Relaxed surfaces of Rb3Hg2 (Immm)

Miller indices refer to the conventional cell with roughly a = 5.5 Å, b = 8.2 Å, c = 11.3 Å. A slab's termination, or an adsorbate's site, needn't be the most stable one. Unless it was free, the lattice is the bulk crystal's, which may come from another functional.

A (001) slab (6 Hg and 9 Rb atoms), relaxed in r2SCAN:
15
Lattice="5.5014 0 0 0 7.9556 0 0 0 31.5951" pbc="T T F"
Rb 2.751 0 8.05
Rb 2.751 3.978 9.863
Hg 0 1.432 10.437
Hg 0 6.523 10.437
Rb 2.751 0 12.596
Rb 0 3.978 13.465
Rb 0 0 15.798
Hg 2.751 2.525 15.798
Hg 2.751 5.431 15.798
Rb 0 3.978 18.13
Rb 2.751 0 18.999
Hg 0 1.432 21.159
Hg 0 6.523 21.159
Rb 2.751 3.978 21.732
Rb 2.751 0 23.545

A (013) slab (10 Hg and 15 Rb atoms), relaxed in r2SCAN with the first 12 atoms held:
25
Lattice="5.5014 0 0 2.7507 13.1679 0 0 0 33.4869" pbc="T T F"
Hg 2.751 9.63 12.765
Hg 2.751 6.993 13.995
Rb 5.501 0.137 14.676
Rb 5.501 4.706 15.062
Rb 5.501 9.276 15.447
Hg 2.751 2.42 16.128
Hg 5.501 12.951 17.359
Rb 2.751 6.095 18.039
Rb 2.751 10.664 18.425
Rb 5.501 2.066 18.811
Hg 5.501 8.378 19.491
Hg 5.501 5.741 20.722
Rb 2.749 1.622 7.968
Rb 2.75 6.048 7.979
Hg 5.502 3.864 9.553
Hg 5.499 1.189 10.685
Rb 5.5 11.702 11.187
Rb 5.502 7.252 11.398
Rb 2.75 3.341 12.117
Rb 5.502 12.1 21.149
Rb 2.75 3.635 22.329
Rb 2.75 8.13 22.272
Hg 5.499 1.099 22.597
Hg 2.752 11.558 23.508
Rb 2.751 0.082 25.361

A (011) slab (8 Hg and 12 Rb atoms), relaxed in r2SCAN:
20
Lattice="5.5014 0 0 0 13.6835 0 0 0 28.8456" pbc="T T F"
Rb 0 13.126 7.52
Rb 0 9.128 9.649
Rb 2.751 2.743 9.797
Hg 2.751 12.193 9.857
Hg 0 5.394 10.331
Hg 2.751 10.335 12.061
Rb 0 13.161 12.183
Hg 0 3.491 12.505
Rb 2.751 6.355 12.609
Rb 0 9.281 14.346
Rb 2.751 1.993 14.499
Rb 0 4.92 16.237
Hg 2.751 7.783 16.34
Rb 2.751 11.797 16.662
Hg 0 0.939 16.784
Hg 2.751 5.88 18.514
Rb 0 8.532 19.048
Hg 0 12.765 18.988
Rb 2.751 2.146 19.196
Rb 2.751 11.832 21.325
